Relaxed structures from a DFT study of these cases:
- the etch step (*Ge)2SiF2 + F2(g) → (*Ge)SiF3 + *GeF (F2 breaking the Si-Ge back bond; once the site has reacted with 1 F2) on Si0.5Ge0.5(100)-(2×1), with one F on each dimer atom
- the etch step F2(g) → F (on a further Ge) + F (on its neighbour Ge and a further Ge), with the surface's Ge-Ge parted (the first reaction of F2 near the Si-Ge back bond of (*Ge)2SiF2; once the site has reacted with 1 F2) on Si0.5Ge0.5(100)-(2×1), with one F on each dimer atom

They can include metastable forms and reference structures, such as a clean host or a free molecule. Learned potentials proposed many of the starting structures, and made any amorphous part.

A slab (F12Ge28H16Si28), relaxed in r2SCAN+rVV10 with the first 32 atoms held:
84
Lattice="11.0667 0 0 0 11.0667 0 0 0 25" pbc="T T F"
H 3.598 0.842 6.015
H 9.121 0.841 6.005
H 4.704 1.916 6.021
H 10.257 1.954 6.036
H 0.807 3.582 6.037
H 6.372 3.599 6.016
H 1.93 4.685 6.029
H 7.483 4.721 6.046
H 9.133 6.326 6.044
H 3.584 6.371 6
H 4.724 7.489 6.036
H 10.237 7.505 6.044
H 0.831 9.102 6.049
H 6.342 9.119 6.042
H 1.928 10.234 6.016
H 7.467 10.225 6.018
Ge 2.767 0 6.959
Ge 8.3 0 6.959
Si 0 2.767 6.959
Ge 5.533 2.767 6.959
Ge 2.767 5.533 6.959
Si 8.3 5.533 6.959
Si 0 8.3 6.959
Si 5.533 8.3 6.959
Si 1.383 1.383 8.343
Ge 6.917 1.383 8.343
Si 4.15 4.15 8.343
Ge 9.683 4.15 8.343
Si 1.383 6.917 8.343
Si 6.917 6.917 8.343
Ge 4.15 9.683 8.343
Ge 9.683 9.683 8.343
Si 2.729 2.805 9.677
Si 0.053 5.514 9.705
Ge 5.548 5.523 9.721
Ge 2.737 8.286 9.738
Si 8.259 8.306 9.687
Si 5.543 11.054 9.72
Ge 0.009 0.021 9.76
Ge 8.322 2.757 9.78
Ge 4.117 1.391 11.009
Ge 9.669 6.908 10.992
Si 1.375 4.132 11.127
Si 6.943 4.171 11.098
Si 1.385 9.678 11.104
Si 9.713 1.396 11.168
Ge 4.155 6.917 11.171
Ge 6.906 9.666 11.159
Ge 5.54 2.783 12.414
Si 8.31 5.566 12.396
Ge 11.037 8.282 12.445
Si 2.764 11.052 12.389
Si 0.023 2.74 12.514
Ge 8.341 0.031 12.584
Ge 2.749 5.511 12.587
Si 5.506 8.296 12.589
Si 1.429 1.319 13.814
Ge 9.648 4.177 13.813
Si 6.909 6.824 13.817
Si 4.115 9.762 13.84
Si 9.795 9.713 13.892
Ge 6.834 1.39 13.957
Ge 4.201 4.114 13.976
Ge 1.336 6.956 13.977
Si 5.009 0.424 15.139
Ge 3.28 2.158 15.098
Ge 7.773 3.309 15.116
Si 6.047 5.076 15.141
Ge 8.19 8.406 15.079
Ge 2.267 8.914 15.108
Si 0.506 10.651 15.103
Si 0.088 5.356 15.206
F 6.95 9.598 15.47
F 1.133 4.235 15.646
F 10.46 5.906 16.51
F 0.121 0.008 16.589
F 5.731 5.529 16.636
F 5.239 0.127 16.681
F 8.29 2.954 16.74
F 8.653 7.89 16.654
F 2.868 2.44 16.764
F 2.747 8.609 16.752
F 3.267 5.767 17.169
F 1.96 6.016 17.606

A slab (F10Ge28H16Si28), relaxed in r2SCAN+rVV10 with the first 32 atoms held:
82
Lattice="11.0667 0 0 0 11.0667 0 0 0 27.5" pbc="T T F"
H 3.598 0.842 6.015
H 9.121 0.841 6.005
H 4.704 1.916 6.021
H 10.257 1.954 6.036
H 0.807 3.582 6.037
H 6.372 3.599 6.017
H 1.93 4.685 6.029
H 7.483 4.721 6.046
H 9.133 6.326 6.044
H 3.584 6.371 6
H 4.724 7.489 6.036
H 10.237 7.505 6.044
H 0.831 9.102 6.049
H 6.342 9.119 6.042
H 1.928 10.234 6.017
H 7.467 10.225 6.018
Ge 2.767 0 6.959
Ge 8.3 0 6.959
Si 0 2.767 6.959
Ge 5.533 2.767 6.959
Ge 2.767 5.533 6.959
Si 8.3 5.533 6.959
Si 0 8.3 6.959
Si 5.533 8.3 6.959
Si 1.383 1.383 8.343
Ge 6.917 1.383 8.343
Si 4.15 4.15 8.343
Ge 9.683 4.15 8.343
Si 1.383 6.917 8.343
Si 6.917 6.917 8.343
Ge 4.15 9.683 8.343
Ge 9.683 9.683 8.343
Si 2.73 2.803 9.676
Si 0.052 5.514 9.705
Ge 5.551 5.523 9.72
Ge 2.736 8.287 9.738
Si 8.256 8.307 9.687
Si 5.545 11.053 9.722
Ge 0.007 0.025 9.758
Ge 8.321 2.757 9.782
Ge 4.117 1.39 11.011
Ge 9.662 6.906 10.99
Si 1.374 4.127 11.124
Si 6.946 4.173 11.102
Si 1.382 9.683 11.098
Si 9.711 1.396 11.172
Ge 4.162 6.92 11.168
Ge 6.908 9.667 11.164
Ge 5.539 2.785 12.413
Si 8.316 5.563 12.408
Ge 11.026 8.293 12.43
Si 2.763 11.049 12.389
Si 0.024 2.738 12.518
Ge 8.342 0.031 12.594
Ge 2.754 5.507 12.57
Si 5.51 8.294 12.593
Si 1.426 1.312 13.816
Ge 9.66 4.174 13.831
Si 6.911 6.821 13.827
Si 4.117 9.762 13.842
Ge 1.338 6.962 13.931
Si 9.795 9.708 13.904
Ge 6.834 1.398 13.958
Ge 4.197 4.115 13.972
Si 5.008 0.43 15.136
Ge 3.274 2.16 15.095
Ge 7.767 3.318 15.126
Ge 8.174 8.416 15.097
Ge 2.269 8.893 15.096
Si 0.515 10.639 15.109
Si 6.034 5.082 15.151
Si 0.076 5.415 15.201
F 6.923 9.627 15.398
F 1.121 4.366 15.787
F 10.392 6.074 16.423
F 5.695 5.538 16.637
F 0.134 11.063 16.595
F 5.233 0.132 16.679
F 8.552 7.981 16.716
F 2.724 8.48 16.725
F 2.849 2.442 16.758
F 8.277 2.954 16.75

A slab (F12Ge28H16Si28), relaxed in r2SCAN+rVV10 with the first 32 atoms held:
84
Lattice="11.0667 0 0 0 11.0667 0 0 0 27.5" pbc="T T F"
H 3.598 0.842 6.015
H 9.121 0.841 6.005
H 4.704 1.916 6.021
H 10.257 1.954 6.036
H 0.807 3.582 6.037
H 6.372 3.599 6.017
H 1.93 4.685 6.029
H 7.483 4.721 6.046
H 9.133 6.326 6.044
H 3.584 6.371 6
H 4.724 7.489 6.036
H 10.237 7.505 6.044
H 0.831 9.102 6.049
H 6.342 9.119 6.042
H 1.928 10.234 6.017
H 7.467 10.225 6.018
Ge 2.767 0 6.959
Ge 8.3 0 6.959
Si 0 2.767 6.959
Ge 5.533 2.767 6.959
Ge 2.767 5.533 6.959
Si 8.3 5.533 6.959
Si 0 8.3 6.959
Si 5.533 8.3 6.959
Si 1.383 1.383 8.343
Ge 6.917 1.383 8.343
Si 4.15 4.15 8.343
Ge 9.683 4.15 8.343
Si 1.383 6.917 8.343
Si 6.917 6.917 8.343
Ge 4.15 9.683 8.343
Ge 9.683 9.683 8.343
Si 2.73 2.804 9.672
Si 0.051 5.515 9.707
Ge 5.551 5.524 9.717
Ge 2.732 8.289 9.739
Si 8.26 8.306 9.688
Si 5.549 11.051 9.723
Ge 0.004 0.027 9.757
Ge 8.322 2.754 9.785
Ge 4.119 1.393 11.003
Ge 9.666 6.909 10.998
Si 1.373 4.124 11.121
Si 6.946 4.175 11.098
Si 1.373 9.685 11.099
Si 9.708 1.387 11.181
Ge 4.162 6.922 11.162
Ge 6.917 9.668 11.167
Ge 5.54 2.786 12.407
Si 8.317 5.56 12.407
Ge 11.026 8.297 12.448
Si 2.759 11.057 12.374
Si 0.025 2.733 12.518
Ge 8.351 0.018 12.619
Ge 2.759 5.502 12.561
Si 5.513 8.295 12.584
Si 1.422 1.302 13.814
Ge 9.667 4.17 13.826
Si 6.905 6.817 13.821
Si 4.122 9.777 13.812
Ge 1.359 6.958 13.925
Ge 6.833 1.407 13.956
Ge 4.196 4.113 13.966
Si 9.798 9.688 13.957
Si 5.004 0.436 15.127
Ge 3.264 2.165 15.091
Ge 7.769 3.324 15.123
Si 6.029 5.081 15.147
Ge 8.124 8.416 15.128
Ge 2.304 8.89 15.08
Si 0.535 10.629 15.133
Si 11.056 5.514 15.192
F 6.877 9.676 15.236
F 0.911 4.563 16.065
F 10.13 6.359 16.169
F 0.174 0.019 16.613
F 5.69 5.536 16.633
F 5.229 0.119 16.667
F 2.807 2.49 16.738
F 2.889 8.459 16.671
F 8.275 2.963 16.75
F 8.223 8.067 16.806
F 0.738 8.421 17.752
F 10.465 8.549 18.157

A slab (F12Ge28H16Si28), relaxed in r2SCAN+rVV10 with the first 32 atoms held:
84
Lattice="11.0667 0 0 0 11.0667 0 0 0 27.5" pbc="T T F"
H 3.598 0.842 6.015
H 9.121 0.841 6.005
H 4.704 1.916 6.021
H 10.257 1.954 6.036
H 0.807 3.582 6.037
H 6.372 3.599 6.017
H 1.93 4.685 6.029
H 7.483 4.721 6.046
H 9.133 6.326 6.044
H 3.584 6.371 6
H 4.724 7.489 6.036
H 10.237 7.505 6.044
H 0.831 9.102 6.049
H 6.342 9.119 6.042
H 1.928 10.234 6.017
H 7.467 10.225 6.018
Ge 2.767 0 6.959
Ge 8.3 0 6.959
Si 0 2.767 6.959
Ge 5.533 2.767 6.959
Ge 2.767 5.533 6.959
Si 8.3 5.533 6.959
Si 0 8.3 6.959
Si 5.533 8.3 6.959
Si 1.383 1.383 8.343
Ge 6.917 1.383 8.343
Si 4.15 4.15 8.343
Ge 9.683 4.15 8.343
Si 1.383 6.917 8.343
Si 6.917 6.917 8.343
Ge 4.15 9.683 8.343
Ge 9.683 9.683 8.343
Si 2.729 2.805 9.677
Si 0.053 5.514 9.705
Ge 5.548 5.523 9.721
Ge 2.737 8.286 9.738
Si 8.259 8.306 9.687
Si 5.544 11.054 9.72
Ge 0.009 0.021 9.76
Ge 8.322 2.757 9.78
Ge 4.117 1.391 11.01
Ge 9.669 6.908 10.992
Si 1.375 4.131 11.127
Si 6.943 4.17 11.098
Si 1.385 9.679 11.104
Si 9.713 1.396 11.168
Ge 4.155 6.917 11.171
Ge 6.906 9.667 11.159
Ge 5.539 2.783 12.415
Si 8.311 5.566 12.396
Ge 11.036 8.283 12.444
Si 2.764 11.052 12.389
Si 0.023 2.741 12.515
Ge 8.341 0.031 12.585
Ge 2.749 5.511 12.586
Si 5.506 8.296 12.589
Si 1.429 1.319 13.815
Ge 9.648 4.177 13.814
Si 6.909 6.824 13.815
Si 4.116 9.762 13.84
Si 9.796 9.713 13.893
Ge 6.834 1.39 13.956
Ge 4.2 4.114 13.977
Ge 1.335 6.956 13.974
Si 5.01 0.425 15.139
Ge 3.28 2.157 15.098
Ge 7.772 3.31 15.117
Si 6.047 5.078 15.14
Ge 8.19 8.406 15.078
Ge 2.267 8.912 15.107
Si 0.507 10.65 15.103
Si 0.09 5.357 15.206
F 6.95 9.597 15.472
F 1.137 4.236 15.642
F 10.466 5.907 16.512
F 0.121 0.008 16.588
F 5.732 5.532 16.636
F 5.239 0.127 16.681
F 8.288 2.955 16.741
F 8.654 7.886 16.652
F 2.867 2.439 16.765
F 2.744 8.595 16.75
F 3.27 5.757 17.175
F 1.967 5.999 17.625

A slab (F12Ge28H16Si28), relaxed in r2SCAN+rVV10 with the first 32 atoms held:
84
Lattice="11.0667 0 0 0 11.0667 0 0 0 25" pbc="T T F"
H 3.598 0.842 6.015
H 9.121 0.841 6.005
H 4.704 1.916 6.021
H 10.257 1.954 6.036
H 0.807 3.582 6.037
H 6.372 3.599 6.016
H 1.93 4.685 6.029
H 7.483 4.721 6.046
H 9.133 6.326 6.044
H 3.584 6.371 6
H 4.724 7.489 6.036
H 10.237 7.505 6.044
H 0.831 9.102 6.049
H 6.342 9.119 6.042
H 1.928 10.234 6.016
H 7.467 10.225 6.018
Ge 2.767 0 6.959
Ge 8.3 0 6.959
Si 0 2.767 6.959
Ge 5.533 2.767 6.959
Ge 2.767 5.533 6.959
Si 8.3 5.533 6.959
Si 0 8.3 6.959
Si 5.533 8.3 6.959
Si 1.383 1.383 8.343
Ge 6.917 1.383 8.343
Si 4.15 4.15 8.343
Ge 9.683 4.15 8.343
Si 1.383 6.917 8.343
Si 6.917 6.917 8.343
Ge 4.15 9.683 8.343
Ge 9.683 9.683 8.343
Ge 11.063 0.047 9.733
Si 2.727 2.802 9.676
Si 0.05 5.513 9.705
Ge 5.556 5.518 9.749
Ge 2.745 8.283 9.732
Si 8.257 8.298 9.687
Si 5.546 11.05 9.722
Ge 8.319 2.761 9.785
Ge 4.13 1.401 11.006
Ge 9.677 6.914 10.998
Si 1.416 9.745 11.035
Si 1.338 4.096 11.124
Si 6.99 4.188 11.142
Si 9.691 1.378 11.167
Ge 4.122 6.899 11.201
Ge 6.897 9.647 11.161
Ge 11.049 8.396 12.328
Ge 5.55 2.786 12.411
Si 2.782 11.06 12.389
Si -0.001 2.697 12.524
Si 8.384 5.571 12.474
Ge 8.33 0.006 12.593
Ge 2.698 5.446 12.607
Si 5.509 8.268 12.601
Si 1.427 1.296 13.822
Si 6.923 6.814 13.842
Ge 1.356 7.108 13.826
Si 4.117 9.743 13.838
Ge 6.797 1.343 13.949
Ge 9.664 4.098 13.893
Si 9.81 9.702 13.885
Ge 4.197 4.095 13.979
F 11.006 6.583 14.834
Si 4.989 0.397 15.147
Ge 3.274 2.145 15.102
Ge 7.708 3.257 15.094
Si 6.032 5.064 15.146
Ge 8.269 8.34 15.092
Ge 2.275 8.933 15.134
Si 0.501 10.644 15.127
F 1.468 4.736 15.609
F 7.076 9.536 15.601
Si 10.995 4.391 15.83
F 11.058 2.864 16.265
F 5.709 5.507 16.639
F 8.834 7.703 16.588
F 0.097 11.04 16.611
F 5.233 0.08 16.682
F 8.194 2.946 16.738
F 2.755 8.469 16.737
F 2.85 2.471 16.757
F 10.416 5.206 17.029

A slab (F12Ge28H16Si28), relaxed in r2SCAN+rVV10 with the first 32 atoms held:
84
Lattice="11.0667 0 0 0 11.0667 0 0 0 25" pbc="T T F"
H 3.598 0.842 6.015
H 9.121 0.841 6.005
H 4.704 1.916 6.021
H 10.257 1.954 6.036
H 0.807 3.582 6.037
H 6.372 3.599 6.016
H 1.93 4.685 6.029
H 7.483 4.721 6.046
H 9.133 6.326 6.044
H 3.584 6.371 6
H 4.724 7.489 6.036
H 10.237 7.505 6.044
H 0.831 9.102 6.049
H 6.342 9.119 6.042
H 1.928 10.234 6.016
H 7.467 10.225 6.018
Ge 2.767 0 6.959
Ge 8.3 0 6.959
Si 0 2.767 6.959
Ge 5.533 2.767 6.959
Ge 2.767 5.533 6.959
Si 8.3 5.533 6.959
Si 0 8.3 6.959
Si 5.533 8.3 6.959
Si 1.383 1.383 8.343
Ge 6.917 1.383 8.343
Si 4.15 4.15 8.343
Ge 9.683 4.15 8.343
Si 1.383 6.917 8.343
Si 6.917 6.917 8.343
Ge 4.15 9.683 8.343
Ge 9.683 9.683 8.343
Si 2.73 2.806 9.678
Si 0.051 5.515 9.705
Ge 5.531 5.532 9.694
Ge 2.731 8.292 9.74
Si 8.266 8.305 9.689
Si 5.548 11.051 9.721
Ge 0.014 0.021 9.787
Ge 8.329 2.747 9.776
Ge 4.105 1.375 11.005
Si 6.886 4.136 11.037
Ge 9.658 6.891 11
Si 1.399 4.16 11.128
Si 1.369 9.643 11.14
Si 9.731 1.431 11.207
Ge 4.18 6.941 11.155
Ge 6.929 9.679 11.163
Si 8.209 5.545 12.308
Ge 5.535 2.756 12.407
Si 2.759 11.044 12.394
Ge 11.027 8.22 12.5
Ge 8.375 0.026 12.606
Si 0.07 2.793 12.558
Ge 2.799 5.53 12.567
Si 5.529 8.31 12.588
Ge 9.501 4.157 13.743
Si 1.443 1.32 13.832
Si 6.905 6.812 13.804
Si 4.173 9.807 13.835
Si 9.812 9.691 13.925
Ge 6.863 1.401 13.959
Ge 4.219 4.109 13.96
Ge 1.442 6.964 13.991
F 10.072 5.586 14.713
Si 5.046 0.453 15.147
Ge 3.296 2.167 15.1
Ge 8.249 8.318 15.086
Ge 2.338 8.95 15.068
Si 0.539 10.64 15.112
Ge 7.726 3.321 15.176
Si 6.02 5.101 15.163
F 0.818 4.05 15.553
F 7.024 9.475 15.605
Si 1.12 5.58 15.881
F 2.617 5.527 16.41
F 5.678 5.586 16.635
F 8.819 7.662 16.572
F 0.168 11.047 16.604
F 5.286 0.132 16.682
F 2.735 8.535 16.715
F 2.861 2.486 16.754
F 8.28 2.929 16.773
F 0.218 6.073 17.056
